Relaxed structures: P21/m PbTi3O7(001) on P-3m1 TiS2(0001)

3 cells of PbTi3O7(001) on 8 of TiS2(0001), with [100] along [11-20]; the film is strained by +3.6% and +3.5% in the plane and −2.8% along its normal. The learned potential PET-MAD placed the film on the substrate, for up to three pairs of terminations. DFT then relaxed up to 6 Å on each side of the interface, with the rest of the substrate held and the rest of the film rigid, and the same atoms of each slab alone.

The interface (84 O, 12 Pb, 64 S and 68 Ti atoms), relaxed in r2SCAN+rVV10:
228
Lattice="6.8243 0 0 0 11.8201 0 0 0 56" pbc="T T F"
S 1.704 0.979 7.121
S 5.116 0.979 7.121
S 3.41 3.934 7.121
S 6.822 3.934 7.121
S 1.704 6.889 7.121
S 5.116 6.889 7.121
S 3.41 9.844 7.121
S 6.822 9.844 7.121
Ti 1.701 2.942 8.532
Ti 5.113 2.942 8.532
Ti 3.407 5.897 8.532
Ti 6.819 5.897 8.532
Ti 1.701 8.852 8.532
Ti 5.113 8.852 8.532
Ti 3.407 11.807 8.532
Ti 6.819 11.807 8.532
S 3.41 1.965 9.937
S 6.823 1.965 9.937
S 1.704 4.92 9.937
S 5.117 4.92 9.937
S 3.41 7.875 9.937
S 6.823 7.875 9.937
S 1.704 10.83 9.937
S 5.117 10.83 9.937
S 1.706 0.985 12.847
S 5.118 0.985 12.847
S 0 3.94 12.847
S 3.412 3.94 12.847
S 1.706 6.895 12.847
S 5.118 6.895 12.847
S 0 9.85 12.847
S 3.412 9.85 12.847
Ti 0 0 14.253
Ti 3.412 0 14.253
Ti 1.706 2.955 14.253
Ti 5.118 2.955 14.253
Ti 0 5.91 14.253
Ti 3.412 5.91 14.253
Ti 1.706 8.865 14.253
Ti 5.118 8.865 14.253
S 0 1.97 15.66
S 3.412 1.97 15.66
S 1.706 4.925 15.66
S 5.118 4.925 15.66
S 0 7.88 15.66
S 3.412 7.88 15.66
S 1.706 10.835 15.66
S 5.118 10.835 15.66
S 1.706 0.985 18.57
S 5.118 0.985 18.57
S 0 3.94 18.57
S 3.412 3.94 18.57
S 1.706 6.895 18.57
S 5.118 6.895 18.57
S 0 9.85 18.57
S 3.412 9.85 18.57
Ti 0 0 19.977
Ti 3.412 0 19.977
Ti 1.706 2.955 19.977
Ti 5.118 2.955 19.977
Ti 0 5.91 19.977
Ti 3.412 5.91 19.977
Ti 1.706 8.865 19.977
Ti 5.118 8.865 19.977
S 0 1.97 21.384
S 3.412 1.97 21.384
S 1.706 4.925 21.384
S 5.118 4.925 21.384
S 0 7.88 21.384
S 3.412 7.88 21.384
S 1.706 10.835 21.384
S 5.118 10.835 21.384
S 5.11 6.872 24.24
S 6.82 9.869 24.249
S 1.693 1.006 24.343
S 3.418 3.914 24.275
S 1.692 6.894 24.253
S 3.384 9.864 24.251
S 5.132 1 24.35
S 0.011 3.908 24.352
Ti 0.016 5.906 25.639
Ti 3.387 5.903 25.637
Ti 5.103 8.836 25.595
Ti 3.404 0.005 25.653
Ti 1.756 2.991 25.746
Ti 5.071 2.968 25.734
Ti 1.672 8.886 25.65
Ti 0.022 11.775 25.721
S 3.376 7.884 27.04
S 5.095 10.787 27.043
S 5.108 4.966 27.056
S 6.796 7.883 27.073
S 0.057 1.963 27.173
S 3.424 1.959 27.186
S 1.706 4.962 27.155
S 1.708 10.817 27.154
O 0.15 1.946 28.777
O 6.135 5.86 29.733
Pb 4.916 7.862 29.678
O 6.139 9.863 29.722
Pb 4.413 4.194 29.838
Pb 4.428 11.533 29.83
Ti 1.044 1.955 30.52
O 2.843 5.75 30.62
Ti 0.909 5.864 30.597
Ti 0.912 9.867 30.593
O 2.844 9.975 30.61
O 0.724 0.031 30.775
O 2.77 1.95 30.782
O 0.727 3.876 30.775
O 0.812 7.864 30.782
O 5.053 3.995 32.145
O 5.111 7.866 32.129
O 5.053 11.728 32.149
O 0.155 1.954 32.281
O 0.338 5.882 32.371
O 0.342 9.846 32.368
Ti 6.816 0.025 32.591
Ti 6.815 3.885 32.591
Ti 0.041 7.867 32.605
Pb 3.6 5.905 32.87
Pb 3.6 9.795 32.862
Pb 3.646 1.936 32.986
O 1.983 0.054 33.307
O 1.983 3.849 33.305
O 1.999 7.859 33.308
O 6.599 3.928 34.517
O 6.612 7.875 34.518
O 6.6 11.819 34.518
Ti 1.769 3.883 35.1
Ti 1.769 7.823 35.1
Ti 1.769 11.763 35.1
O 3.769 3.915 35.307
O 3.769 7.855 35.307
O 3.769 11.795 35.307
O 1.692 1.969 35.459
O 1.692 5.909 35.459
O 1.692 9.849 35.459
Ti 5.404 0.047 35.999
Ti 5.404 3.987 35.999
Ti 5.404 7.927 35.999
O 5.652 1.975 36.413
O 5.652 5.915 36.413
O 5.652 9.855 36.413
O 0.828 3.937 36.945
O 0.828 7.877 36.945
O 0.828 11.817 36.945
Ti 1.073 1.921 37.354
Ti 1.073 5.861 37.354
Ti 1.073 9.801 37.354
O 4.786 0.001 37.895
O 4.786 3.941 37.895
O 4.786 7.881 37.895
O 2.713 1.99 38.044
O 2.713 5.93 38.044
O 2.713 9.87 38.044
Ti 4.703 2.036 38.253
Ti 4.703 5.976 38.253
Ti 4.703 9.916 38.253
O 6.703 1.971 38.853
O 6.703 5.911 38.853
O 6.703 9.851 38.853
O 4.458 1.98 40.043
O 4.458 5.92 40.043
O 4.458 9.86 40.043
Pb 2.695 3.919 40.274
Pb 2.695 7.859 40.274
Pb 2.695 11.799 40.274
Ti 6.382 1.914 40.801
Ti 6.382 5.854 40.801
Ti 6.382 9.794 40.801
O 6.158 0.016 41.06
O 6.158 3.956 41.06
O 6.158 7.896 41.06
O 1.363 2.007 41.227
O 1.363 5.947 41.227
O 1.363 9.887 41.227
O 3.539 3.895 42.447
O 3.539 7.835 42.447
O 3.539 11.775 42.447
O 5.565 1.952 42.611
O 5.565 5.892 42.611
O 5.565 9.832 42.611
Ti 5.347 0.064 42.866
Ti 5.347 4.005 42.866
Ti 5.347 7.945 42.866
Pb 2.209 2.016 43.401
Pb 2.209 5.956 43.401
Pb 2.209 9.896 43.401
O 0.441 3.921 43.63
O 0.441 7.861 43.63
O 0.441 11.801 43.63
O 5.098 0.016 44.863
O 5.098 3.956 44.863
O 5.098 7.896 44.863
O 2.186 0.009 45.473
Ti 0.205 3.909 45.46
O 2.186 3.949 45.473
Ti 0.205 7.848 45.46
O 2.186 7.889 45.473
Ti 0.205 11.789 45.46
O 0.226 1.983 45.864
O 0.226 5.923 45.864
O 0.226 9.863 45.864
Ti 3.765 0.014 46.173
Ti 3.765 3.954 46.173
Ti 3.765 7.894 46.173
O 3.901 1.983 46.491
O 3.901 5.923 46.491
O 3.901 9.863 46.491
O 6.712 0.011 47.423
O 6.712 3.951 47.423
O 6.712 7.891 47.423
Ti 0.078 1.982 47.862
Ti 0.078 5.921 47.862
Ti 0.078 9.862 47.862
O 3.572 0.013 48.066
O 3.572 3.953 48.066
O 3.572 7.893 48.066
Ti 3.608 1.984 48.317
Ti 3.608 5.924 48.317
Ti 3.608 9.864 48.317
O 1.696 1.978 48.643
O 1.696 5.918 48.643
O 1.696 9.858 48.643
O 5.335 1.979 48.909
O 5.335 5.919 48.909
O 5.335 9.859 48.909

The strained slab of P21/m PbTi3O7(001) alone (84 O, 12 Pb and 36 Ti atoms), relaxed in r2SCAN+rVV10:
132
Lattice="6.8243 0 0 0 11.8201 0 0 0 33.6" pbc="T T F"
O 6.469 1.953 7.018
O 6.47 5.893 7.018
O 6.467 9.834 7.02
Pb 5.181 3.921 7.315
Pb 5.179 7.861 7.316
Pb 5.178 11.801 7.316
Ti 0.997 1.953 8.292
O 2.79 1.953 8.294
Ti 0.998 5.894 8.292
O 2.791 5.894 8.294
Ti 0.997 9.833 8.293
O 2.79 9.834 8.294
O 0.706 3.924 8.469
O 0.708 7.864 8.47
O 0.706 11.803 8.47
O 5.075 3.917 9.676
O 5.075 7.857 9.676
O 5.074 11.796 9.677
O 0.233 1.951 10.049
O 0.235 5.891 10.05
O 0.236 9.831 10.05
Ti 6.822 3.931 10.302
Ti 6.823 7.87 10.302
Ti 6.822 11.811 10.302
Pb 3.631 1.954 10.433
Pb 3.632 5.894 10.433
Pb 3.632 9.835 10.433
O 1.956 3.911 10.975
O 1.956 7.851 10.975
O 1.956 11.793 10.975
O 6.569 3.93 12.187
O 6.569 7.87 12.187
O 6.569 11.809 12.187
Ti 1.75 3.878 12.775
Ti 1.75 7.818 12.775
Ti 1.75 11.758 12.775
O 3.75 3.91 12.982
O 3.75 7.85 12.982
O 3.75 11.79 12.982
O 1.674 1.964 13.134
O 1.674 5.904 13.134
O 1.674 9.844 13.134
Ti 5.385 0.043 13.674
Ti 5.385 3.983 13.674
Ti 5.385 7.923 13.674
O 5.633 1.971 14.088
O 5.633 5.911 14.088
O 5.633 9.851 14.088
O 0.809 3.932 14.62
O 0.809 7.872 14.62
O 0.809 11.812 14.62
Ti 1.054 1.916 15.029
Ti 1.054 5.856 15.029
Ti 1.054 9.796 15.029
O 4.768 3.936 15.57
O 4.768 7.876 15.57
O 4.768 11.816 15.57
O 2.694 1.985 15.719
O 2.694 5.925 15.719
O 2.694 9.865 15.719
Ti 4.684 2.031 15.928
Ti 4.684 5.971 15.928
Ti 4.684 9.912 15.928
O 6.684 1.967 16.528
O 6.684 5.907 16.528
O 6.684 9.847 16.528
O 4.439 1.975 17.718
O 4.439 5.915 17.718
O 4.439 9.855 17.718
Pb 2.676 3.914 17.95
Pb 2.676 7.854 17.95
Pb 2.676 11.794 17.95
Ti 6.363 1.909 18.477
Ti 6.363 5.849 18.477
Ti 6.363 9.789 18.477
O 6.139 0.011 18.735
O 6.139 3.951 18.735
O 6.139 7.891 18.735
O 1.344 2.002 18.902
O 1.344 5.942 18.902
O 1.344 9.882 18.902
O 3.52 3.89 20.122
O 3.52 7.83 20.122
O 3.52 11.77 20.122
O 5.546 1.947 20.286
O 5.546 5.887 20.286
O 5.546 9.827 20.286
Ti 5.328 0.06 20.541
Ti 5.328 4 20.541
Ti 5.328 7.94 20.541
Pb 2.19 2.011 21.076
Pb 2.19 5.951 21.076
Pb 2.19 9.891 21.076
O 0.422 3.916 21.305
O 0.422 7.856 21.305
O 0.422 11.797 21.305
O 5.08 0.011 22.538
O 5.08 3.951 22.538
O 5.08 7.891 22.538
O 2.167 0.004 23.148
Ti 0.186 3.904 23.135
O 2.167 3.944 23.148
Ti 0.186 7.844 23.135
O 2.167 7.885 23.148
Ti 0.186 11.784 23.135
O 0.207 1.978 23.539
O 0.207 5.918 23.539
O 0.207 9.858 23.539
Ti 3.746 0.009 23.848
Ti 3.746 3.949 23.848
Ti 3.746 7.889 23.848
O 3.882 1.978 24.166
O 3.882 5.918 24.166
O 3.882 9.858 24.166
O 6.693 0.006 25.098
O 6.693 3.946 25.098
O 6.693 7.886 25.098
Ti 0.06 1.977 25.537
Ti 0.06 5.917 25.537
Ti 0.06 9.857 25.537
O 3.553 0.009 25.741
O 3.553 3.949 25.741
O 3.553 7.889 25.741
Ti 3.589 1.979 25.992
Ti 3.589 5.919 25.992
Ti 3.589 9.859 25.992
O 1.677 1.973 26.318
O 1.677 5.913 26.318
O 1.677 9.854 26.318
O 5.316 1.974 26.584
O 5.316 5.915 26.584
O 5.316 9.854 26.584

The interface (84 O, 12 Pb, 64 S and 68 Ti atoms), relaxed in r2SCAN+rVV10:
228
Lattice="6.8243 0 0 0 11.8201 0 0 0 56" pbc="T T F"
S 1.704 0.979 6.963
S 5.116 0.979 6.963
S 3.41 3.934 6.963
S 6.822 3.934 6.963
S 1.704 6.889 6.963
S 5.116 6.889 6.963
S 3.41 9.844 6.963
S 6.822 9.844 6.963
Ti 1.701 2.942 8.374
Ti 5.113 2.942 8.374
Ti 3.407 5.897 8.374
Ti 6.819 5.897 8.374
Ti 1.701 8.852 8.374
Ti 5.113 8.852 8.374
Ti 3.407 11.807 8.374
Ti 6.819 11.807 8.374
S 3.41 1.965 9.778
S 6.823 1.965 9.778
S 1.704 4.92 9.778
S 5.117 4.92 9.778
S 3.41 7.875 9.778
S 6.823 7.875 9.778
S 1.704 10.83 9.778
S 5.117 10.83 9.778
S 1.706 0.985 12.688
S 5.118 0.985 12.688
S 0 3.94 12.688
S 3.412 3.94 12.688
S 1.706 6.895 12.688
S 5.118 6.895 12.688
S 0 9.85 12.688
S 3.412 9.85 12.688
Ti 0 0 14.095
Ti 3.412 0 14.095
Ti 1.706 2.955 14.095
Ti 5.118 2.955 14.095
Ti 0 5.91 14.095
Ti 3.412 5.91 14.095
Ti 1.706 8.865 14.095
Ti 5.118 8.865 14.095
S 0 1.97 15.502
S 3.412 1.97 15.502
S 1.706 4.925 15.502
S 5.118 4.925 15.502
S 0 7.88 15.502
S 3.412 7.88 15.502
S 1.706 10.835 15.502
S 5.118 10.835 15.502
S 1.706 0.985 18.412
S 5.118 0.985 18.412
S 0 3.94 18.412
S 3.412 3.94 18.412
S 1.706 6.895 18.412
S 5.118 6.895 18.412
S 0 9.85 18.412
S 3.412 9.85 18.412
Ti 0 0 19.819
Ti 3.412 0 19.819
Ti 1.706 2.955 19.819
Ti 5.118 2.955 19.819
Ti 0 5.91 19.819
Ti 3.412 5.91 19.819
Ti 1.706 8.865 19.819
Ti 5.118 8.865 19.819
S 0 1.97 21.225
S 3.412 1.97 21.225
S 1.706 4.925 21.225
S 5.118 4.925 21.225
S 0 7.88 21.225
S 3.412 7.88 21.225
S 1.706 10.835 21.225
S 5.118 10.835 21.225
S 1.702 1.007 24.09
S 5.124 1.018 24.098
S 0.012 3.943 24.141
S 3.424 3.964 24.146
S 1.712 6.88 24.149
S 5.13 6.886 24.148
S 0.012 9.827 24.111
S 3.411 9.831 24.109
Ti 3.422 0.024 25.478
Ti 1.715 2.957 25.529
Ti 5.116 2.966 25.54
Ti 1.722 8.86 25.522
Ti 5.103 8.865 25.528
Ti 0.005 11.797 25.477
Ti 0.013 5.908 25.555
Ti 3.431 5.911 25.579
S 5.111 10.854 26.84
S 3.421 1.948 26.919
S 0.026 1.966 26.948
S 1.69 10.851 26.895
S 1.715 4.916 26.966
S 5.126 4.915 26.957
S 0.02 7.882 26.967
S 3.424 7.903 26.954
O 5.272 2.817 29.508
O 5.281 6.753 29.502
O 5.331 10.678 29.561
O 2.151 2.815 29.798
O 2.155 6.75 29.793
O 2.188 10.682 29.858
Ti 0.206 2.804 30.013
Ti 0.211 6.758 30.023
Ti 0.254 10.69 30.092
O 0.269 0.836 30.311
O 0.25 4.779 30.281
O 0.275 8.719 30.32
Ti 3.748 2.814 30.583
Ti 3.753 6.747 30.579
Ti 3.787 10.687 30.624
O 3.99 0.844 31.023
O 3.971 4.784 31.01
O 3.992 8.716 31.026
O 6.75 2.812 31.855
O 6.751 6.744 31.86
O 6.781 10.69 31.91
Ti 0.08 0.86 32.213
Ti 0.075 4.776 32.19
Ti 0.081 8.702 32.217
O 3.619 2.817 32.572
O 3.618 6.747 32.571
O 3.629 10.692 32.59
O 1.657 0.862 32.913
O 1.649 4.782 32.899
O 1.658 8.705 32.917
Ti 3.655 0.842 32.964
Ti 3.652 4.772 32.961
Ti 3.654 8.697 32.965
O 5.578 0.842 33.548
O 5.577 4.768 33.538
O 5.577 8.696 33.55
O 3.391 0.847 34.787
O 3.391 4.787 34.787
O 3.391 8.727 34.787
Pb 1.628 2.785 35.019
Pb 1.628 6.726 35.019
Pb 1.628 10.666 35.019
Ti 5.315 0.781 35.546
Ti 5.315 4.721 35.546
Ti 5.315 8.661 35.546
O 5.091 2.822 35.804
O 5.091 6.762 35.804
O 5.091 10.702 35.804
O 0.296 0.873 35.971
O 0.296 4.813 35.971
O 0.296 8.754 35.971
O 2.472 2.762 37.191
O 2.472 6.702 37.191
O 2.472 10.642 37.191
O 4.498 0.818 37.355
O 4.498 4.758 37.355
O 4.498 8.698 37.355
Ti 4.279 2.871 37.61
Ti 4.279 6.811 37.61
Ti 4.279 10.751 37.61
Pb 1.141 0.882 38.145
Pb 1.141 4.822 38.145
Pb 1.141 8.762 38.145
O 6.198 2.788 38.375
O 6.198 6.728 38.375
O 6.198 10.668 38.375
O 3.958 2.81 39.566
O 3.958 6.75 39.566
O 3.958 10.69 39.566
Ti 5.946 2.749 40.163
Ti 5.946 6.689 40.163
Ti 5.946 10.63 40.163
O 1.121 2.782 40.37
O 1.121 6.722 40.37
O 1.121 10.662 40.37
O 5.869 0.836 40.523
O 5.869 4.776 40.523
O 5.869 8.716 40.523
Ti 2.756 2.854 41.062
Ti 2.756 6.794 41.062
Ti 2.756 10.734 41.062
O 3.004 0.842 41.476
O 3.004 4.782 41.476
O 3.004 8.722 41.476
O 5.005 2.804 42.008
O 5.005 6.744 42.008
O 5.005 10.684 42.008
Ti 5.25 0.787 42.417
Ti 5.25 4.728 42.417
Ti 5.25 8.668 42.417
O 2.139 2.807 42.959
O 2.139 6.747 42.959
O 2.139 10.687 42.959
O 0.065 0.856 43.107
O 0.065 4.796 43.107
O 0.065 8.736 43.107
Ti 2.055 0.903 43.316
Ti 2.055 4.843 43.316
Ti 2.055 8.783 43.316
O 4.07 0.846 43.903
O 4.07 4.786 43.903
O 4.07 8.726 43.903
O 1.857 0.866 45.111
O 1.857 4.806 45.111
O 1.857 8.746 45.111
Pb 0.171 2.795 45.667
Pb 0.171 6.735 45.667
Pb 0.171 10.675 45.667
Ti 3.816 0.831 45.788
Ti 3.816 4.771 45.788
Ti 3.816 8.711 45.788
O 3.585 2.822 46.039
O 3.585 6.762 46.039
O 3.585 10.702 46.039
O 5.565 0.856 46.42
O 5.565 4.796 46.42
O 5.565 8.736 46.42
O 3.081 0.847 47.607
O 3.081 4.787 47.607
O 3.081 8.727 47.607
O 1.017 2.812 47.803
Ti 2.811 2.817 47.801
O 1.017 6.752 47.803
Ti 2.811 6.758 47.801
O 1.017 10.692 47.803
Ti 2.811 10.697 47.801
Pb 5.452 0.848 48.777
Pb 5.452 4.788 48.777
Pb 5.452 8.728 48.777
O 4.151 2.816 49.078
O 4.151 6.755 49.078
O 4.151 10.695 49.078

The strained slab of P21/m PbTi3O7(001) alone (84 O, 12 Pb and 36 Ti atoms), relaxed in r2SCAN+rVV10:
132
Lattice="6.8243 0 0 0 11.8201 0 0 0 33.6" pbc="T T F"
O 5.34 2.815 7.013
O 5.34 6.755 7.014
O 5.34 10.695 7.014
O 2.172 2.814 7.3
O 2.172 6.754 7.3
O 2.172 10.694 7.3
Ti 0.237 2.817 7.596
Ti 0.238 6.757 7.596
Ti 0.238 10.697 7.596
O 0.284 0.844 7.85
O 0.284 4.784 7.85
O 0.284 8.724 7.85
Ti 3.778 2.811 8.073
Ti 3.778 6.751 8.073
Ti 3.778 10.691 8.073
O 3.991 0.848 8.516
O 3.991 4.788 8.516
O 3.991 8.728 8.516
O 6.77 2.814 9.421
O 6.77 6.754 9.422
O 6.77 10.694 9.422
Ti 0.091 0.845 9.743
Ti 0.091 4.785 9.743
Ti 0.091 8.725 9.743
O 3.631 2.82 10.062
O 3.631 6.761 10.062
O 3.631 10.701 10.062
O 1.67 0.849 10.442
O 1.67 4.789 10.442
O 1.67 8.729 10.442
Ti 3.661 0.809 10.467
Ti 3.661 4.749 10.467
Ti 3.661 8.689 10.467
O 5.58 0.83 11.061
O 5.58 4.771 11.061
O 5.58 8.711 11.061
O 3.406 0.844 12.299
O 3.406 4.784 12.299
O 3.406 8.724 12.299
Pb 1.643 2.783 12.531
Pb 1.643 6.723 12.531
Pb 1.643 10.663 12.531
Ti 5.329 0.778 13.057
Ti 5.329 4.718 13.057
Ti 5.329 8.658 13.057
O 5.105 2.82 13.316
O 5.105 6.76 13.316
O 5.105 10.7 13.316
O 0.311 0.871 13.483
O 0.311 4.811 13.483
O 0.311 8.751 13.483
O 2.486 2.759 14.703
O 2.486 6.699 14.703
O 2.486 10.639 14.703
O 4.512 0.816 14.867
O 4.512 4.756 14.867
O 4.512 8.696 14.867
Ti 4.294 2.868 15.122
Ti 4.294 6.808 15.122
Ti 4.294 10.748 15.122
Pb 1.156 0.879 15.657
Pb 1.156 4.82 15.657
Pb 1.156 8.76 15.657
O 6.213 2.785 15.886
O 6.213 6.725 15.886
O 6.213 10.665 15.886
O 3.972 2.807 17.078
O 3.972 6.747 17.078
O 3.972 10.687 17.078
Ti 5.961 2.747 17.675
Ti 5.961 6.687 17.675
Ti 5.961 10.627 17.675
O 1.136 2.779 17.882
O 1.136 6.719 17.882
O 1.136 10.659 17.882
O 5.884 0.833 18.034
O 5.884 4.773 18.034
O 5.884 8.713 18.034
Ti 2.771 2.851 18.574
Ti 2.771 6.791 18.574
Ti 2.771 10.731 18.574
O 3.019 0.839 18.988
O 3.019 4.779 18.988
O 3.019 8.719 18.988
O 5.02 2.801 19.52
O 5.02 6.741 19.52
O 5.02 10.681 19.52
Ti 5.265 0.785 19.929
Ti 5.265 4.725 19.929
Ti 5.265 8.665 19.929
O 2.154 2.805 20.47
O 2.154 6.745 20.47
O 2.154 10.685 20.47
O 0.08 0.854 20.619
O 0.08 4.794 20.619
O 0.08 8.734 20.619
Ti 2.07 0.9 20.828
Ti 2.07 4.84 20.828
Ti 2.07 8.78 20.828
O 4.085 0.843 21.415
O 4.085 4.783 21.415
O 4.085 8.723 21.415
O 1.871 0.864 22.623
O 1.871 4.804 22.623
O 1.871 8.744 22.623
Pb 0.186 2.792 23.178
Pb 0.186 6.732 23.178
Pb 0.186 10.672 23.178
Ti 3.83 0.828 23.299
Ti 3.83 4.768 23.299
Ti 3.83 8.708 23.299
O 3.599 2.819 23.551
O 3.599 6.759 23.551
O 3.599 10.699 23.551
O 5.579 0.853 23.932
O 5.579 4.793 23.932
O 5.579 8.733 23.932
O 3.096 0.844 25.119
O 3.096 4.784 25.119
O 3.096 8.724 25.119
O 1.032 2.809 25.314
Ti 2.826 2.815 25.313
O 1.032 6.749 25.314
Ti 2.826 6.755 25.313
O 1.032 10.689 25.314
Ti 2.826 10.695 25.313
Pb 5.466 0.845 26.288
Pb 5.466 4.785 26.288
Pb 5.466 8.725 26.288
O 4.165 2.813 26.59
O 4.165 6.753 26.59
O 4.165 10.693 26.59
